Relaxed structures: amorphous SiO2/HfO2 with an oxide layer of 50% Ba and 50% Sn

Each slab has the added oxide between SiO2 below and HfO2 above. Learned potentials melted, quenched and relaxed it. DFT then relaxed only its middle, for up to 12 steps.

A slab (Ba4Hf24O108Si24Sn4), relaxed in r2SCAN:
164
Lattice="10.5 0 0 0 10.5 0 0 0 30" pbc="T T F"
O 4.413 2.258 5.487
O 3.94 5.146 5.537
O 2.058 3.404 5.676
O 4.41 7.723 5.791
O 2.868 0.084 5.948
O 1.858 6.798 5.946
O 5.436 10.142 5.878
Si 3.628 3.621 6.021
O 9.622 7.086 5.995
Si 4.308 0.776 6.236
O 0.536 1.276 6.184
O 7.02 7.79 6.153
Si 3.434 6.524 6.273
Si 5.616 8.594 6.442
O 0.703 9.109 6.365
O 10.113 3.799 6.517
Si 0.883 2.815 6.605
O 7.891 5.193 6.626
Si 0.564 7.515 6.623
Si 8.194 6.815 6.747
Si 1.424 10.497 6.684
O 8.135 2.381 7.338
Si 8.693 3.921 7.29
O 3.928 3.719 7.61
O 4.317 1.161 7.827
O 3.536 6.479 7.883
O 1.507 2.741 8.121
O 5.439 8.671 8.059
O 0.491 7.145 8.219
O 1.609 0.13 8.306
O 8.406 7.182 8.327
O 6.822 0.281 8.355
Si 7.302 1.797 8.622
Si 4.563 2.6 8.564
O 6.127 2.892 8.662
O 8.848 4.271 8.851
Si 1.221 1.483 9.108
Si 6.03 9.64 9.209
O 10.124 1.476 9.251
Si 9.74 7.282 9.266
Si 3.627 6.036 9.413
O 4.047 2.675 10.086
O 5.019 6.241 10.077
O 9.834 8.666 10.148
O 4.777 10.147 10.087
O 7.816 1.842 10.157
O 2.419 5.568 10.284
O 6.992 8.863 10.259
Si 8.934 4.659 10.387
O 9.815 6.047 10.355
O 1.84 1.597 10.596
Si 9.351 1.821 10.62
O 9.725 3.355 11.087
Si 3.208 2.095 11.34
O 7.636 4.911 11.268
O 9.643 0.602 11.593
Si 9.816 9.472 11.593
Si 4.407 9.926 11.643
Si 7.022 8.592 11.867
O 3.251 8.829 11.854
O 3.93 0.88 12.14
O 6.803 7.086 12.362
O 8.479 9.015 12.405
O 0.671 9.251 12.371
O 3.015 3.201 12.487
Ba 0.809 5.057 12.548
O 5.756 9.47 12.46
Ba 4.243 6.127 12.55
Si 7.585 5.66 12.765
Si 2.057 8.739 13.059
O 9.003 5.797 13.422
O 1.903 7.178 13.35
O 6.414 4.881 13.573
Si 3.201 3.326 14.204
O 2.727 4.839 14.356
O 2.533 9.5 14.352
O 4.731 2.902 14.583
O 2.26 2.187 14.899
O 7.867 2.431 14.87
Sn 6.429 3.72 15.217
O 5.961 7.757 15.346
Ba 4.649 0.037 15.378
Ba 1.695 7.079 16.016
O 10.152 1.135 16.093
Sn 7.515 8.16 16.413
O 7.365 10.195 16.36
O 6.594 5.283 16.463
Hf 8.319 1.567 16.608
Hf 1.419 1.748 16.669
O 3.506 5.414 16.852
Hf 5.047 6.647 16.901
O 3.775 8.242 16.962
O 2.932 0.528 17.145
O 6.466 2.754 17.1
O 1.303 3.556 17.612
O 8.916 3.112 17.942
O 6.199 7.666 18.248
O 8.788 8.412 18.189
Hf 7.04 4.223 18.43
O 0.837 0.898 18.508
O 1.474 8.674 18.547
O 5.251 10.267 18.471
O 8.585 0.468 18.617
O 8.667 5.567 18.605
Sn 3.365 9.637 18.56
Hf 3.116 4.655 18.703
O 1.425 5.863 18.666
O 5.163 5.333 18.751
Hf 10.341 4.355 18.859
Sn 10.314 9.737 19.022
Hf 6.943 9.685 19.115
O 2.985 2.935 19.591
O 3.614 7.992 19.829
O 7.13 3.031 19.95
Hf 1.643 1.662 20.213
Hf 8.581 1.801 20.248
O 10.379 2.941 20.237
Hf 5.339 6.871 20.18
Hf 8.625 6.876 20.211
Hf 1.662 7.157 20.183
O 10.27 8.142 20.328
O 2.919 0.12 20.361
O 6.976 8.185 20.501
O 6.951 5.628 20.62
O 10.348 5.622 20.631
O 3.277 5.651 20.566
O 7.117 0.346 20.684
O 10.316 0.349 20.714
O 1.626 1.514 22.291
O 5.128 1.512 22.289
O 8.628 1.512 22.289
O 1.627 6.765 22.299
O 5.126 6.763 22.294
O 8.631 6.761 22.297
O 1.629 4.239 22.491
O 5.128 4.238 22.49
O 8.63 4.237 22.489
O 1.629 9.487 22.488
O 5.13 9.486 22.486
O 8.633 9.485 22.489
Hf 3.379 0.101 22.774
Hf 6.882 0.1 22.773
Hf 10.38 0.101 22.776
Hf 3.378 5.353 22.782
Hf 6.88 5.35 22.78
Hf 10.379 5.353 22.783
Hf 1.628 2.765 23.877
Hf 5.128 2.763 23.875
Hf 8.629 2.763 23.875
Hf 1.629 8.017 23.881
Hf 5.13 8.016 23.878
Hf 8.631 8.015 23.88
O 3.381 1.47 24.245
O 6.879 1.471 24.243
O 10.376 1.469 24.248
O 6.877 6.722 24.248
O 3.378 3.911 24.305
O 6.879 3.911 24.303
O 10.379 3.91 24.305
O 3.384 6.722 24.253
O 10.377 6.72 24.257
O 3.378 9.163 24.301
O 6.881 9.163 24.3
O 10.382 9.162 24.304

A slab (Ba4Hf24O108Si24Sn4), relaxed in r2SCAN:
164
Lattice="10.5 0 0 0 10.5 0 0 0 30" pbc="T T F"
O 0.461 9.756 5.432
O 0.655 1.933 5.537
O 9.621 7.134 5.627
O 3.019 0.403 5.865
O 9.746 4.379 5.931
Si 1.363 0.512 6.041
Si 9.87 8.713 6.126
O 8.379 9.39 6.115
Si 10.28 2.947 6.522
O 5.738 10.232 6.545
Si 9.252 5.818 6.575
Si 4.124 10.233 6.922
O 7.651 5.815 6.98
O 3.642 8.702 6.983
O 8.962 2.128 7.06
O 4.944 6.432 7.058
Si 7.14 9.61 7.173
O 2.16 6.698 7.521
O 0.056 8.493 7.578
O 1.25 0.537 7.658
Si 3.674 7.267 7.694
O 0.745 3.134 7.838
Si 6.43 6.566 7.773
O 6.796 8.162 7.836
O 10.139 5.967 7.931
Si 0.728 7.141 8.174
O 7.773 0.113 8.286
O 4.055 0.388 8.416
Si 8.644 1.46 8.512
Si 0.999 1.764 8.694
O 10.059 1.252 9.299
O 6.143 5.999 9.295
O 3.961 7.389 9.289
O 7.961 2.54 9.519
O 0.886 7.534 9.717
O 2.125 1.688 9.78
Si 3.593 1.013 9.869
Si 4.849 6.325 10.201
O 3.96 4.993 10.433
O 4.343 2.308 10.559
O 10.291 3.591 10.679
Si 8.841 2.843 10.865
O 3.622 10.287 10.919
Si 0.91 7.382 11.314
Si 3.757 3.678 11.395
O 1.344 5.844 11.556
O 5.488 6.934 11.557
O 8.82 1.467 11.74
O 2.153 3.539 11.795
O 7.915 3.81 11.767
Si 0.737 4.36 11.797
O 1.942 8.473 11.912
O 9.97 7.5 12.01
Si 2.958 9.67 12.29
O 7.581 8.495 12.382
O 4.677 3.796 12.674
Si 6.658 7.176 12.665
O 9.903 9.864 12.824
Ba 6.104 1.73 12.894
O 7.74 6.013 12.884
O 10.131 4.576 13.026
Si 9.118 8.458 13.001
O 2.378 0.422 13.116
Si 9.444 0.872 13.132
Si 8.461 4.592 13.109
O 4.16 9.04 13.145
O 0.196 1.824 13.495
O 5.853 7.327 14.069
O 8.239 0.82 14.174
Si 1.632 1.404 14.217
O 7.934 3.827 14.391
O 8.985 8.017 14.544
Si 5.003 8.66 14.494
O 2.513 2.713 14.567
O 5.9 9.982 14.737
Ba 3.983 4.971 14.875
O 1.302 0.725 15.62
O 6.122 2.181 15.622
O 4.04 8.177 15.679
O 1.117 8.226 15.769
Sn 7.32 0.518 15.954
Ba 3.836 0.838 16.283
Ba 0.37 3.32 16.29
Sn 9.781 8.282 16.334
Sn 7.343 3.652 16.389
O 5.743 4.871 16.709
O 8.873 4.914 16.747
O 8.552 1.976 16.846
O 2.341 5.691 16.824
O 8.845 9.946 16.882
Sn 2.574 7.723 17.007
O 6.023 10.378 17.342
O 9.45 7.319 17.977
O 2.921 9.45 18.006
O 3.742 4.057 18.622
O 7.284 4.092 18.57
O 1.382 7.301 18.646
Hf 9.054 0.603 18.718
O 0.415 1.715 18.699
O 0.32 4.565 18.736
Hf 5.495 5.255 18.699
Hf 8.877 5.502 18.652
O 3.968 6.767 18.657
O 7.06 6.624 18.841
Hf 2.173 5.37 18.943
O 3.841 1.223 18.951
O 7.269 1.605 18.969
Hf 5.792 0.259 19.238
Hf 1.899 0.184 19.275
O 0.029 9.721 19.287
O 7.733 9.687 19.583
Hf 0.429 7.995 20.239
O 5.328 9.114 20.225
Hf 3.809 2.805 20.309
Hf 0.258 3.029 20.336
Hf 7.157 7.928 20.329
Hf 7.322 2.993 20.384
O 5.534 4.022 20.393
O 9.015 4.164 20.439
Hf 3.751 7.901 20.362
O 2.079 3.958 20.504
O 2.158 9.216 20.619
O 9.152 1.559 20.705
O 9.098 7.033 20.66
O 2.031 1.486 20.827
O 2.082 6.595 20.817
O 5.566 1.535 20.871
O 5.46 6.71 20.856
O 0.308 2.658 22.463
O 3.805 2.659 22.46
O 7.306 2.66 22.46
O 0.31 7.911 22.456
O 3.808 7.91 22.458
O 7.31 7.911 22.457
O 0.307 0.131 22.656
O 3.807 0.132 22.653
O 7.309 0.134 22.654
O 0.304 5.383 22.657
O 3.808 5.383 22.655
O 7.305 5.382 22.655
Hf 2.057 1.246 22.944
Hf 5.558 1.247 22.942
Hf 9.059 1.248 22.945
Hf 2.056 6.496 22.94
Hf 5.557 6.498 22.941
Hf 9.055 6.496 22.943
Hf 0.306 3.91 24.046
Hf 3.806 3.91 24.045
Hf 7.304 3.91 24.045
Hf 0.307 9.158 24.044
Hf 3.807 9.161 24.042
Hf 7.308 9.161 24.042
O 2.057 2.615 24.417
O 5.556 2.614 24.415
O 9.058 2.616 24.417
O 2.056 7.865 24.411
O 5.559 7.866 24.413
O 9.057 7.865 24.413
O 2.056 5.056 24.468
O 5.556 5.056 24.469
O 9.053 5.056 24.471
O 2.058 10.306 24.47
O 5.556 10.306 24.467
O 9.056 10.307 24.472

A slab (Ba4Hf24O108Si24Sn4), relaxed in r2SCAN:
164
Lattice="10.5 0 0 0 10.5 0 0 0 30" pbc="T T F"
O 3.448 8.718 5.378
O 0.634 7.739 5.532
O 6.03 9.548 5.507
O 8.596 8.468 5.866
O 4.009 0.845 5.974
O 7.993 0.663 6.139
Si 2.166 7.961 6.103
Si 4.506 9.771 6.089
O 9.42 3.087 6.257
O 9.349 5.873 6.349
O 2.666 6.396 6.33
Si 7.485 9.611 6.28
O 3.148 3.468 6.441
Si 9.773 7.464 6.422
O 10.472 0.589 6.523
Si 9.185 1.55 6.817
Si 3.411 1.947 7.036
Si 2.521 4.906 7.038
Si 9.834 4.478 7.063
O 0.948 4.583 7.212
O 1.863 9.152 7.218
Si 1.078 0.036 7.579
O 2.069 1.305 7.695
O 4.611 9.432 7.687
O 7.209 9.273 7.843
O 10.144 7.732 7.999
O 4.399 2.02 8.334
O 8.902 1.745 8.417
O 3.348 5.159 8.395
O 9.188 4.302 8.551
Si 5.838 8.989 8.641
O 0.243 10.16 8.919
O 5.655 7.423 9.03
Si 10.277 8.648 9.336
Si 9.234 2.939 9.451
Si 4.22 2.367 9.911
O 0.215 2.651 9.998
Si 3.357 5.02 9.963
O 5.852 9.835 10.035
O 8.874 8.905 10.131
O 4.495 3.926 10.247
O 2.696 2.036 10.351
O 0.737 7.883 10.408
O 1.904 4.593 10.46
O 3.837 6.367 10.638
Si 5.317 6.956 10.572
O 8.217 2.856 10.703
O 5.248 1.702 10.931
Si 1.509 3.03 10.85
O 6.523 6.026 11.184
Si 5.846 9.508 11.628
O 5.13 8.08 11.734
Si 8.83 9.484 11.651
O 9.139 0.562 11.756
O 10.21 5.83 11.9
Si 0.33 7.329 11.921
Si 8.448 2.014 12.093
O 7.332 9.292 12.217
O 1.391 3.122 12.419
Si 5.436 1.588 12.536
O 9.895 8.593 12.497
O 5.113 10.482 12.703
O 7.005 1.793 12.796
Si 6.692 5.798 12.77
O 9.391 2.833 13.047
O 1.515 7.102 13.016
Sn 1.247 5.024 13.082
O 5.809 4.596 13.254
O 4.503 2.455 13.528
O 3.205 4.86 13.487
O 7.431 6.692 13.766
Si 4.459 4.052 14.04
Si 10.047 2.856 14.574
O 0.129 4.436 14.608
O 0.69 1.794 14.895
Ba 0.681 9.691 14.91
Ba 6.145 8.597 15.197
O 8.676 2.617 15.433
O 4.586 4.126 15.637
O 8.873 8.853 15.651
O 3.208 9.878 15.955
O 4.139 7.047 16.203
Ba 9.542 6.15 16.333
Ba 3.012 1.927 16.363
O 1.059 7.903 17.082
O 7.337 0.5 17.21
Hf 3.894 5.381 17.237
Sn 8.899 2.134 17.349
O 2.225 4.347 17.273
Sn 3.059 8.435 17.257
O 10.123 0.479 17.392
O 9.951 3.839 17.387
O 7.284 7.647 17.381
Hf 8.586 9.438 17.46
O 2.793 6.616 18.524
O 4.718 1.971 18.74
O 4.617 8.921 18.651
O 2.007 2.122 18.774
O 7.563 2.473 18.837
Hf 0.872 3.888 18.834
O 5.183 5.792 18.819
O 2.124 9.408 18.942
O 10.423 5.891 19.01
O 9.896 9.066 19.044
Sn 6.23 7.595 19.107
Hf 6.393 0.851 19.18
O 7.21 9.432 19.241
Hf 0.848 0.527 19.318
O 10.075 2.21 19.292
Hf 1.049 7.589 19.28
O 2.591 4.296 20.008
Hf 3.612 2.409 20.304
O 7.893 7.33 20.29
O 7.848 4.371 20.542
Hf 3.851 5.804 20.501
Hf 3.623 9.357 20.556
O 2.604 0.618 20.662
O 7.898 0.726 20.674
Hf 8.681 2.626 20.7
Hf 9.153 5.799 20.66
O 2.597 7.57 20.741
Hf 8.723 9.311 20.744
O 5.163 0.428 20.854
O 10.391 4.058 20.93
O 5.158 7.594 20.886
O 10.374 0.247 20.993
O 4.831 4.026 21.009
O 10.334 7.608 21.013
O 1.637 2.314 22.566
O 6.887 2.304 22.567
O 1.64 5.802 22.561
O 6.889 5.806 22.564
O 1.639 9.305 22.566
O 6.89 9.3 22.567
O 4.362 2.304 22.76
O 9.61 2.308 22.758
O 4.364 5.803 22.757
O 9.613 5.806 22.754
O 4.363 9.303 22.758
O 9.615 9.309 22.76
Hf 0.23 4.057 23.048
Hf 5.479 4.055 23.05
Hf 0.231 7.555 23.045
Hf 0.228 0.559 23.05
Hf 5.478 0.553 23.051
Hf 5.482 7.553 23.05
Hf 2.893 2.305 24.149
Hf 2.894 5.803 24.146
Hf 8.147 5.804 24.148
Hf 2.895 9.302 24.148
Hf 8.145 9.303 24.149
Hf 8.144 2.306 24.15
O 1.601 0.561 24.52
O 6.851 0.554 24.52
O 1.602 4.061 24.523
O 6.853 4.058 24.52
O 1.603 7.554 24.517
O 6.854 7.555 24.524
O 4.041 0.552 24.573
O 9.291 0.557 24.576
O 4.044 4.054 24.574
O 9.294 4.056 24.573
O 4.043 7.553 24.574
O 9.295 7.554 24.57

A slab (Ba4Hf24O108Si24Sn4), relaxed in r2SCAN:
164
Lattice="10.5 0 0 0 10.5 0 0 0 30" pbc="T T F"
O 6.463 9.793 5.448
O 0.962 0.732 5.502
O 8.982 10.395 5.509
O 3.79 0.089 5.73
O 8.366 7.775 5.686
O 9.45 2.54 5.75
O 7.145 3.904 5.829
Si 7.912 9.303 6.027
Si 9.97 1.032 6.109
O 9.337 5.275 6.059
O 4.889 5.607 6.132
O 4.597 8.189 6.176
Si 5.062 9.721 6.286
Si 2.286 0.317 6.366
O 4.737 3.018 6.372
Si 8.681 3.822 6.397
Si 5.747 4.28 6.564
Si 9.066 6.73 6.741
Si 4.341 6.861 7.037
O 0.046 7.358 7.071
O 1.889 9.407 7.077
O 2.49 1.681 7.239
O 2.732 6.909 7.383
Si 3.699 2.698 7.562
Si 1.471 7.931 7.635
O 9.979 0.842 7.725
O 7.829 9.237 7.661
O 5.452 10.163 7.825
O 8.748 3.639 8.017
O 8.011 6.479 8.001
O 3.157 4.156 8.102
O 6.177 4.528 8.115
O 5.326 6.929 8.347
O 0.675 4.201 8.741
Si 6.609 5.971 8.721
Si 6.807 9.943 8.715
O 4.516 2.015 8.781
O 7.685 0.77 9.112
Si 9.313 0.823 9.197
O 1.121 8.083 9.184
Si 9.746 3.705 9.294
Si 2.209 4.256 9.447
O 9.737 2.204 9.944
O 2.584 0.264 9.981
O 9.807 9.974 9.977
Si 3.584 1.585 10.058
O 6.263 9.409 10.163
O 2.584 2.844 10.28
O 2.544 5.493 10.347
O 6.989 6.121 10.295
Si 0.084 8.576 10.295
O 9.217 4.774 10.408
O 9.428 7.472 10.661
Si 8.533 6.121 10.957
O 4.739 1.064 11.104
Si 2.484 9.849 11.334
O 3.941 9.068 11.419
Si 5.323 10.043 11.396
O 1.16 8.899 11.476
Ba 4.279 6.176 11.916
O 8.197 6.126 12.535
O 2.349 0.357 12.586
O 6.076 10.074 12.784
O 4.075 3.84 13.404
Ba 8.263 9.15 13.634
O 10.47 6.594 13.707
Si 9.027 5.92 13.969
Si 1.74 10.412 14.027
O 1.425 3.677 14.081
O 2.813 6.04 14.113
O 0.139 0.115 14.184
Si 2.861 4.369 14.289
O 2.162 8.879 14.316
O 9.013 4.364 14.369
Ba 5.098 1.707 14.614
O 2.484 1.008 14.995
O 5.74 6.921 14.973
O 8.301 6.847 15.081
Hf 1.255 7.263 15.095
Sn -0.001 3.621 15.463
O 3.381 4.386 15.909
Sn 4.254 6.224 15.92
O 8.091 10.431 15.871
O 9.48 2.027 16.038
O 10.434 8.482 15.97
Sn 10.055 10.461 16.158
O 0.527 5.364 16.364
Si 2.216 1.414 16.585
O 1.438 2.837 16.742
O 2.607 6.953 16.681
Hf 7.123 6.956 16.722
O 6.193 2.098 16.964
O 3.698 1.614 17.081
O 1.289 0.209 17.151
O 5.735 5.544 17.316
O 6.192 8.543 17.302
Hf 7.989 1.512 17.452
Hf 1.95 4.754 17.76
O 8.33 6.909 18.343
O 9.208 0.014 18.393
O 8.594 3.124 18.429
Ba 0.264 8.088 18.454
Hf 5.017 1.825 18.621
O 3.701 3.762 18.696
O 4.084 10.43 18.87
O 6.686 0.551 19.086
O 1.934 6.274 19.094
O 4.635 7.093 19.141
Hf 5.481 8.994 19.088
O 1.122 3.892 19.277
Sn 5.236 5.074 19.293
O 6.173 3.273 19.594
O 1.815 8.781 20.239
Hf 8.358 10.399 20.243
Hf 8.144 3.63 20.256
O 7.012 8.714 20.287
O 1.555 1.502 20.422
O 6.827 5.533 20.372
Hf 8.191 6.972 20.374
Hf 3.042 7.169 20.421
Hf 2.783 10.491 20.447
Hf 2.513 3.219 20.462
O 4.101 1.801 20.723
O 8.911 1.777 20.842
O 9.328 5.278 20.813
O 9.445 8.718 20.798
O 3.892 5.195 20.882
O 4.257 8.86 20.92
O 2.895 0.013 22.512
O 8.148 0.018 22.498
O 2.896 3.502 22.519
O 8.148 3.514 22.498
O 2.898 7 22.512
O 8.15 7.012 22.495
O 0.173 0.014 22.708
O 5.418 0.014 22.696
O 0.173 3.512 22.711
O 5.42 3.512 22.701
O 0.176 7.015 22.703
O 5.422 7.01 22.692
Hf 4.301 1.762 22.998
Hf 9.557 1.764 22.99
Hf 4.303 5.26 22.997
Hf 9.559 5.264 22.986
Hf 4.305 8.761 22.989
Hf 9.56 8.764 22.987
Hf 1.64 0.01 24.099
Hf 6.889 0.015 24.081
Hf 1.639 3.509 24.103
Hf 6.892 3.515 24.083
Hf 1.64 7.01 24.097
Hf 6.891 7.014 24.078
O 8.18 5.268 24.45
O 8.179 8.765 24.448
O 0.488 1.762 24.527
O 2.932 1.755 24.476
O 5.74 1.764 24.517
O 8.179 1.768 24.455
O 0.488 5.265 24.523
O 2.931 5.259 24.471
O 5.741 5.267 24.517
O 0.489 8.762 24.524
O 2.932 8.756 24.46
O 5.74 8.764 24.511

A slab (Ba4Hf24O108Si24Sn4), relaxed in r2SCAN:
164
Lattice="10.5 0 0 0 10.5 0 0 0 30" pbc="T T F"
O 3.967 4.629 5.366
O 3.258 1.998 5.601
O 1.226 3.705 5.657
O 4.621 7.228 5.699
Si 2.859 3.557 5.961
O 6.643 5.344 6.029
Si 5.016 5.669 6.113
O 9.648 1.973 6.429
O 9.304 4.615 6.409
O 6.356 9.007 6.363
O 3.869 9.921 6.418
O 8.404 7.239 6.467
Si 10.417 3.417 6.639
Si 4.815 8.59 6.633
O 8.76 9.915 6.59
Si 3.644 0.997 6.848
Si 8.084 5.656 6.794
Si 7.81 8.662 6.995
Si 8.967 0.831 7.378
O 5.014 1.647 7.436
O 2.965 3.715 7.572
O 4.716 5.544 7.691
O 7.546 1.38 7.936
O 2.458 1.23 7.99
O 0.539 3.223 8.158
O 4.599 8.04 8.162
O 2.336 6.853 8.346
O 8.011 5.58 8.422
Si 2.073 2.758 8.524
Si 6.07 1.26 8.583
Si 3.93 6.607 8.588
O 7.625 8.585 8.628
O 9.85 0.458 8.672
O 5.637 10.237 8.952
O 10.43 6.488 9.146
O 0.984 8.976 9.238
Si 1.214 7.399 9.379
Si 9.072 5.706 9.662
Si 6.687 9.261 9.759
Si 0.125 10.169 9.815
O 5.859 2.229 9.916
O 2.335 3.155 10.033
O 4.032 6.016 10.11
O 9.349 4.397 10.514
O 5.79 8.136 10.546
O 1.071 0.741 10.574
O 8.371 6.8 10.693
O 1.798 7.191 10.907
O 9.77 9.399 10.938
O 7.477 10.065 10.947
Si 3.027 6.278 11.352
Si 5.508 2.449 11.482
Si 2.485 3.351 11.598
O 4.002 2.92 11.949
O 2.451 4.929 12.031
Si 5.474 7.762 12.052
Si 8.735 9.96 12.111
Si 1.032 0.832 12.198
O 5.56 0.961 12.156
O 6.447 3.59 12.284
Si 8.247 6.909 12.258
O 1.381 2.483 12.428
O 4.022 7.093 12.393
O 9.921 0.657 12.623
O 6.577 6.632 12.571
Ba 9.194 3.294 12.901
O 8.603 8.393 12.876
O 2.076 10.394 12.898
O 5.586 9.03 13.021
O 9.063 5.911 13.237
Si 6.105 0.065 13.352
O 7.734 0.149 13.381
Sn 5.753 4.809 13.842
Ba 3.396 9.092 14.495
O 0.622 7.915 14.625
O 5.52 0.372 14.779
O 4.25 5.498 14.826
Sn 9.378 7.127 14.881
O 7.461 7.07 15.291
O 6.844 4.051 15.368
O 10.279 3.201 15.653
O 1.873 10.422 15.924
Ba 7.648 10.483 16.231
O 9.484 5.64 16.27
Sn 0.9 8.856 16.394
Si 0.132 4.461 16.539
O 1.723 4.867 16.492
O 9.418 8.413 16.611
Hf 7.21 5.635 16.663
Hf 3.564 5.711 16.772
O 2.453 7.563 16.831
O 5.511 6.635 17.027
Ba 2.124 2.129 17.119
O 4.298 4.092 17.894
O 10.42 4.072 18.159
O 7.416 3.981 18.267
O 4.302 1.27 18.389
O 10.451 1.286 18.379
O 7.335 9.105 18.41
O 0.643 9.195 18.404
O 7.423 1.435 18.461
O 7.653 6.573 18.474
O 3.999 9.015 18.577
O 3.758 6.481 18.722
O 0.439 6.721 18.678
Hf 5.668 2.68 18.778
Hf 5.668 7.875 18.843
Hf 9.242 7.931 18.807
Sn 9.101 2.655 18.878
Hf 2.248 7.904 19.011
O 2.11 4.106 19.946
Hf 0.464 0.149 20.01
Hf 3.976 0.058 20.002
Hf 0.429 5.22 20.036
Hf 3.808 5.059 20.115
Hf 7.449 5.273 20.1
O 9.225 9.4 20.134
Hf 7.407 10.488 20.062
O 5.645 4.081 20.236
O 9.143 4.093 20.326
O 5.715 9.382 20.327
O 2.177 1.316 20.406
O 5.79 6.643 20.431
O 2.204 9.389 20.368
O 5.735 1.431 20.482
O 9.124 1.383 20.533
O 9.115 6.656 20.496
O 2.158 6.577 20.579
O 0.427 0.235 22.162
O 3.932 0.235 22.166
O 7.429 0.237 22.165
O 0.43 5.484 22.162
O 3.932 5.485 22.165
O 7.425 5.486 22.167
O 0.431 2.76 22.357
O 3.933 2.762 22.358
O 7.426 2.763 22.359
O 0.43 8.012 22.357
O 3.932 8.012 22.358
O 7.428 8.014 22.356
Hf 2.182 1.646 22.645
Hf 5.679 1.645 22.649
Hf 9.179 1.646 22.646
Hf 2.18 6.897 22.643
Hf 5.68 6.895 22.647
Hf 9.179 6.897 22.646
Hf 0.431 4.232 23.745
Hf 3.932 4.232 23.748
Hf 0.431 9.484 23.746
Hf 3.932 9.481 23.749
Hf 7.431 9.482 23.749
Hf 7.429 4.231 23.75
O 2.176 0.277 24.119
O 5.684 0.276 24.125
O 9.182 0.276 24.121
O 2.177 5.526 24.115
O 5.68 5.525 24.123
O 9.182 5.523 24.116
O 2.183 3.084 24.172
O 5.678 3.081 24.18
O 9.179 3.082 24.172
O 2.183 8.336 24.17
O 5.681 8.333 24.176
O 9.179 8.334 24.172

A slab (Ba4Hf24O108Si24Sn4), relaxed in r2SCAN:
164
Lattice="10.5 0 0 0 10.5 0 0 0 30" pbc="T T F"
O 2.502 4.258 5.359
O 5.231 5.897 5.581
O 10.445 3.09 5.777
Si 3.899 4.96 6.008
O 7.493 2.953 6.203
O 7.966 6.501 6.238
O 4.702 3.563 6.336
Si 1.437 3.488 6.372
Si 9.06 3.06 6.718
Si 6.396 6.218 6.725
O 0.376 6.528 6.751
O 2.119 2.193 7.036
O 3.147 6.063 6.981
Si 6.14 3.351 7.085
Si 9.309 6.097 7.121
O 9.16 4.525 7.362
O 5.918 7.503 7.581
O 1.319 4.409 7.732
O 6.425 4.864 7.662
Si 1.668 5.991 7.671
O 9.197 1.808 7.751
O 5.834 2.175 8.155
O 5.696 10.062 8.319
O 3.481 0.656 8.401
Si 2.323 1.757 8.589
O 9.209 6.753 8.569
Si 6.169 8.598 8.74
Si 5.029 0.92 8.819
O 7.749 8.847 8.932
O 0.892 1.212 9.11
Si 9.854 1.72 9.234
O 1.892 6.64 9.151
O 2.974 2.799 9.703
Si 8.719 7.768 9.692
O 9.957 3.279 9.808
O 5.485 8.046 10.103
O 9.015 0.823 10.277
O 4.972 1.236 10.421
O 9.786 8.786 10.35
Si 2.064 6.447 10.727
O 8.124 6.718 10.771
Si 4.052 2.498 10.919
Si 0.155 3.931 11.124
O 1.389 5.007 11.064
O 3.638 6.422 11.096
Si 9.051 9.978 11.219
O 5.029 3.72 11.296
Si 4.645 7.668 11.416
O 1.471 7.752 11.508
O 1.781 0.075 11.786
O 3.764 8.978 11.835
O 0.668 2.606 11.905
O 7.661 9.435 11.858
O 9.57 4.734 12.016
Si 8.406 5.906 12.14
Si 2.172 9.057 12.207
O 3.224 2.143 12.289
O 7.134 4.953 12.394
Si 1.701 1.505 12.593
O 9.855 10.219 12.616
Si 5.937 3.9 12.666
O 5.457 7.264 12.751
O 6.388 2.51 13.277
O 8.831 6.959 13.28
O 4.981 4.783 13.688
Sn 8.649 8.89 13.721
Ba 8.933 1.943 13.817
O 2.046 8.884 13.8
O 1.351 1.597 14.116
Si 5.199 6.368 14.111
Ba 5.154 0.294 14.155
Ba 2.558 4.11 14.607
O 3.778 6.673 14.838
O 7.544 10.069 14.789
O 6.497 6.613 15.006
O 0.792 6.788 15.11
Si 1.144 8.384 15.054
O 10.206 9.118 15.09
O 3.79 1.832 15.68
O 9.218 1.987 16.285
O 2.073 8.642 16.407
O 1.218 3.126 16.582
O 9.522 4.587 16.737
O 8.592 7.335 16.668
Sn 3.478 7.153 16.803
O 5.077 8.512 16.808
Si 10.136 3.076 16.935
Hf 10.36 6.493 16.903
Sn 6.631 7.085 16.937
Sn 2.454 1.482 16.996
O 1.97 5.819 17.288
O 5.008 5.82 17.321
Ba 8.77 10.094 17.32
O 0.906 0.412 17.656
O 3.459 0.152 18.416
O 6.522 0.507 18.439
O 0.203 8.1 18.434
O 3.013 2.757 18.523
O 10.243 2.992 18.627
O 7.196 5.755 18.57
O 6.847 8.308 18.612
O 3.342 8.014 18.734
O 7.017 3.221 18.812
O 10.385 5.588 18.831
Hf 1.74 9.438 18.824
Hf 5.215 9.596 18.874
Hf 1.729 4.486 19
Hf 5.438 4.59 19.018
Hf 8.68 4.447 19.192
O 3.539 5.133 19.301
O 8.752 0.749 19.985
Hf 6.87 1.631 20.084
O 1.587 0.571 20.231
Hf 3.4 1.695 20.244
Hf 10.395 1.735 20.33
Hf 10.426 7.13 20.295
Hf 7.12 7.204 20.293
Hf 3.513 6.848 20.392
O 5.073 0.557 20.458
O 5.07 3.117 20.548
O 1.643 5.936 20.504
O 5.466 5.921 20.491
O 8.69 5.877 20.604
O 1.632 3.175 20.686
O 5.184 8.425 20.659
O 8.757 8.397 20.741
O 1.635 8.468 20.69
O 8.79 3.201 20.763
O 3.43 2.039 22.369
O 6.932 2.041 22.368
O 10.433 2.039 22.369
O 3.431 7.289 22.372
O 6.935 7.29 22.371
O 10.434 7.289 22.371
O 3.437 4.565 22.565
O 6.938 4.568 22.563
O 10.438 4.566 22.566
O 3.436 9.815 22.565
O 6.936 9.816 22.562
O 10.436 9.815 22.565
Hf 1.686 3.451 22.855
Hf 5.187 3.452 22.853
Hf 8.687 3.453 22.853
Hf 1.686 8.701 22.857
Hf 5.186 8.703 22.854
Hf 8.686 8.702 22.855
Hf 3.437 0.788 23.954
Hf 6.937 0.788 23.952
Hf 10.437 0.788 23.953
Hf 3.438 6.036 23.956
Hf 6.938 6.037 23.955
Hf 10.438 6.037 23.956
O 1.683 2.081 24.328
O 5.184 2.082 24.324
O 8.684 2.082 24.325
O 1.683 7.33 24.331
O 5.184 7.332 24.327
O 8.686 7.332 24.329
O 1.689 4.889 24.38
O 5.189 4.89 24.379
O 8.688 4.891 24.379
O 1.687 10.139 24.379
O 5.188 10.14 24.378
O 8.686 10.14 24.379
